Relaxed surfaces of GeI2Sr3 (C2/m)

Miller indices refer to the conventional cell with roughly a = 8.1 Å, b = 13.9 Å, c = 8.2 Å, beta = 109.2°. A slab's termination, or an adsorbate's site, needn't be the most stable one. Unless it was free, the lattice is the bulk crystal's, which may come from another functional.

A (001) slab (8 Ge, 16 I and 24 Sr atoms), relaxed in r2SCAN:
48
Lattice="8.2521 0 0 0 14.2617 0 0 0 31.2625" pbc="T T F"
I 1.692 4.97 7.928
I 1.692 9.292 7.928
I 1.027 0 7.974
Sr 0.293 2.682 9.922
Sr 8.147 7.131 9.909
Sr 0.293 11.58 9.922
Sr 3.635 0 10.106
Sr 4.145 4.537 10.127
Sr 4.145 9.724 10.127
Ge 6.878 4.755 11.545
Ge 6.878 9.507 11.545
I 6.842 0 11.622
Ge 2.746 2.381 11.775
Ge 2.746 11.881 11.775
I 2.728 7.131 11.883
Sr 5.85 7.131 13.209
Sr 5.399 2.625 13.272
Sr 1.153 4.47 13.345
Sr 1.153 9.792 13.345
Sr 5.399 11.637 13.272
Sr 1.603 0 13.367
I 8.187 2.205 15.638
I 4.208 4.926 15.624
I 0.018 7.131 15.589
I 4.208 9.335 15.624
I 8.187 12.057 15.638
I 4.125 0 15.673
Sr 2.989 2.661 17.918
Sr 2.54 7.131 17.896
Sr 2.989 11.601 17.918
Sr 6.996 4.506 17.99
Sr 6.996 9.756 17.99
Sr 6.545 0 18.054
I 1.414 0 19.38
Ge 1.396 4.75 19.488
Ge 1.396 9.512 19.488
I 5.553 7.131 19.64
Ge 5.517 2.376 19.717
Ge 5.517 11.886 19.717
Sr 8.25 2.594 21.136
Sr 8.25 11.668 21.136
Sr 0.508 7.131 21.156
Sr 3.849 4.449 21.341
Sr 3.849 9.812 21.341
Sr 4.247 0 21.354
I 2.45 2.161 23.334
I 3.115 7.131 23.289
I 2.45 12.101 23.334

A (001) slab (4 Ge, 8 I and 12 Sr atoms), relaxed in r2SCAN with the first 9 atoms held:
24
Lattice="8.2385 0 0 4.1056 7.1426 0 0 0 28.9479" pbc="T T F"
I 1.896 1.107 13.317
I 6.168 3.578 13.317
I 10.44 6.05 13.317
Sr 4.489 1.205 15.631
Sr 9.063 3.851 15.631
Sr 4.933 5.713 15.659
I 7.544 1.2 17.282
Ge 3.41 3.575 17.282
Ge 7.546 5.968 17.282
Sr 2.178 1.413 7.771
Sr 6.303 3.346 7.772
Sr 10.033 5.958 7.771
Ge 4.794 1.188 9.344
Ge 8.925 3.578 9.344
I 4.804 5.936 9.583
Sr 7.401 1.447 11.056
Sr 3.27 3.293 11.092
Sr 7.86 5.949 11.092
Sr 6.043 3.794 19.25
Sr 2.301 1.199 19.256
Sr 10.158 5.746 19.256
I 4.997 1.2 21.037
I 8.814 3.408 21.037
I 4.694 6.126 21.037

A (10-1) slab (8 Ge, 16 I and 24 Sr atoms), relaxed in r2SCAN:
48
Lattice="9.6493 0 0 0 14.2617 0 0 0 26.2152" pbc="T T F"
I 9.525 7.131 7.845
Sr 1.866 0 7.932
I 5.02 7.131 7.866
Sr 7.659 0 8.047
Sr 7.47 4.414 8.028
Sr 7.47 9.847 8.028
I 4.837 2.238 8.11
Ge 9.593 2.392 8.073
Ge 9.593 11.869 8.073
I 4.837 12.024 8.11
Sr 2.181 4.452 8.376
Sr 2.181 9.809 8.376
Sr 0.139 2.593 11.117
Sr 0.139 11.668 11.117
Sr 4.309 7.131 11.296
I 2.37 0 11.414
Ge 2.358 4.747 11.412
I 7.172 4.939 11.441
Sr 0.403 7.131 11.399
I 7.172 9.323 11.441
Ge 2.358 9.515 11.412
I 7.166 0 11.456
Sr 4.575 2.615 11.73
Sr 4.575 11.647 11.73
Sr 2.475 4.516 14.485
Sr 2.475 9.745 14.485
Sr 6.647 0 14.816
I 9.527 2.192 14.774
Ge 4.693 2.384 14.803
I 4.681 7.131 14.801
I 9.534 7.131 14.759
Ge 4.693 11.877 14.803
I 9.527 12.07 14.774
Sr 2.741 0 14.919
Sr 6.911 4.538 15.098
Sr 6.911 9.724 15.098
Sr 4.869 2.678 17.84
Sr 4.869 11.583 17.84
Ge 7.106 4.738 18.142
I 2.213 4.893 18.105
I 2.213 9.369 18.105
Ge 7.106 9.523 18.142
Sr 9.229 2.716 18.187
Sr 9.041 7.131 18.169
Sr 9.229 11.545 18.187
I 2.03 0 18.35
Sr 5.184 7.131 18.283
I 7.174 0 18.37

A (131) slab (8 Ge, 16 I and 24 Sr atoms), relaxed in r2SCAN:
48
Lattice="10.7531 0 0 -4.4476 12.8183 0 0 0 26.2023" pbc="T T F"
I -0.754 6.97 7.845
I 5.669 9.12 7.85
Sr 4.324 1.871 7.915
Sr 2.606 7.601 8.021
Sr 5.075 12.445 7.996
Ge 1.558 0.549 8.065
I 7.961 2.598 8.099
Sr 0.842 3.547 8.058
Ge 3.622 4.85 8.069
I 1.695 11.127 8.069
Sr 6.54 5.741 8.374
Sr -1.781 10.519 8.373
Sr 1.608 0.273 11.111
Sr 3.911 4.927 11.121
Sr -1.113 7.175 11.324
I 4.768 1.62 11.389
Ge 6.838 5.92 11.417
Sr 6.122 8.918 11.399
Ge -1.823 10.178 11.413
I 4.502 12.253 11.352
I 0.502 3.835 11.545
I 2.502 8.041 11.451
Sr 7.9 3.032 11.715
Sr 1.098 11.128 11.708
Sr 6.812 5.616 14.487
Sr -1.587 10.339 14.494
I 3.457 4.813 14.657
I 1.456 0.608 14.751
Ge 7.874 2.728 14.786
I -0.809 7.028 14.813
Ge 1.334 11.289 14.79
Sr 4.142 12.549 14.803
Sr 5.072 1.473 14.878
I 5.763 9.214 14.85
Sr 0.048 3.721 15.082
Sr 2.351 8.375 15.091
Sr 8.172 2.907 17.828
Sr 1.292 10.948 17.83
Ge 0.337 3.798 18.133
Sr 3.116 5.101 18.144
I 6.751 6.051 18.103
Ge 2.4 8.099 18.137
I -2.184 10.339 18.133
Sr 1.353 1.047 18.182
Sr 5.19 9.021 18.206
Sr -0.365 6.777 18.287
I 4.713 1.678 18.357
I 4.595 12.347 18.353

A (021) slab (8 Ge, 16 I and 24 Sr atoms), relaxed in r2SCAN:
48
Lattice="10.7531 0 0 2.1024 16.3698 0 0 0 26.0055" pbc="T T F"
I 6.826 15.962 7.598
Sr 7.823 0.626 8.625
Sr 9.125 8.824 8.68
I 0.507 1.575 8.842
I 1.683 9.736 8.755
Sr 3.962 2.391 9.107
Sr 5.018 10.762 9.1
Ge 7.851 11.418 9.466
Ge 6.76 3.284 9.607
Sr 9.592 4.367 9.986
Sr 10.69 12.601 9.953
I 3.576 13.372 10.436
I 2.559 5.151 10.471
Sr 7.15 14.255 10.498
Sr 6.095 5.974 10.76
Ge 8.949 7.15 11.203
Ge 9.995 15.307 11.197
Sr 1.129 7.873 11.882
Sr 2.155 16.108 11.888
I 4.495 9.05 11.972
I 3.442 0.871 12.121
Sr 6.822 1.689 12.207
Sr 7.875 9.921 12.173
I 11.052 11.048 12.952
I 9.965 2.893 13.053
Sr 2.389 4.019 13.833
Sr 3.442 12.252 13.798
I 6.822 13.07 13.885
I 5.769 4.89 14.033
Sr 9.135 6.067 14.123
Sr 10.211 14.202 14.118
Ge 1.315 6.79 14.802
Ge 2.371 15.003 14.808
Sr 4.169 7.967 15.245
I 7.705 8.789 15.535
Sr 5.217 16.055 15.508
I 6.688 0.568 15.569
Sr 11.426 9.573 16.019
Sr 10.328 1.339 16.052
Ge 3.504 10.657 16.398
Ge 2.414 2.522 16.54
Sr 5.246 3.179 16.905
Sr 6.302 11.55 16.899
I 9.757 12.365 17.163
I 8.582 4.204 17.251
Sr 1.139 5.117 17.326
Sr 2.441 13.314 17.381
I 5.541 14.348 18.407
